Mg2LuCP (P4mm)

This crystal was derived from Mg2YCP (P4mm; itself a randomly generated crystal) by replacing Y by Lu.

Structure relaxed by PBEsol in the program VASP. Relaxed separately: the machine-learned potential PET-MAD-S 1.6 and PBE (GPAW).

Computing times, on virtual CPUs of a shared server
Method | k-points | One run
PBEsol (VASP) | 9×9×7 | not given
PBE (GPAW) | 9×9×7 | 2.2 min on 2 CPUs
r2SCAN (GPAW) | 9×9×7 | 5.5 min on 2 CPUs
PET-MAD-S 1.6 | n/a | under 1 s on 1 CPU
One run is the wall time to compute the 5-atom cell from scratch, at fixed geometry with those k-points, plus any analysis of its bands, orbitals and charges, which differs between methods.

A machine-learned potential finds that this structure, once disturbed, distorts and gains at least 41 meV per atom. The density of states is a broadened average over interpolated bands, and can be 20% or more from the value at the Fermi level itself. The formation energy's elemental references include diamond-cubic C and orthorhombic P.

The crystal is tetragonal (P4mm). Its primitive cell in extended XYZ format, in Å:
5
Lattice="4.1843 0 0 0 4.1843 0 0 0 4.7949" pbc="T T T"
C 2.092 2.092 2.51
Mg 0 2.092 2.359
Mg 2.092 0 2.359
P 0 0 0.265
Lu 2.092 2.092 0.013

Property | PBEsol | PET-MAD-S 1.6 | PBE
Formation energy (eV/atom) | −0.440 | −0.615 | −0.452
Volume per atom (Å³) | 16.79 | 16.75 | 17.39
Bulk modulus (GPa) | n/a | 78 | n/a
Density of states at E_F (states/eV per atom) | 0.09 | n/a | 0.08

It has no band gap in PBEsol. Local-orbital rev-vdW-DF2 in the program CP2K has no result, as it failed a test of convergence.

At 0 K, PET-MAD-S 1.6 finds it unstable, with imaginary vibration in a supercell of 40 atoms (down to 108i cm⁻¹).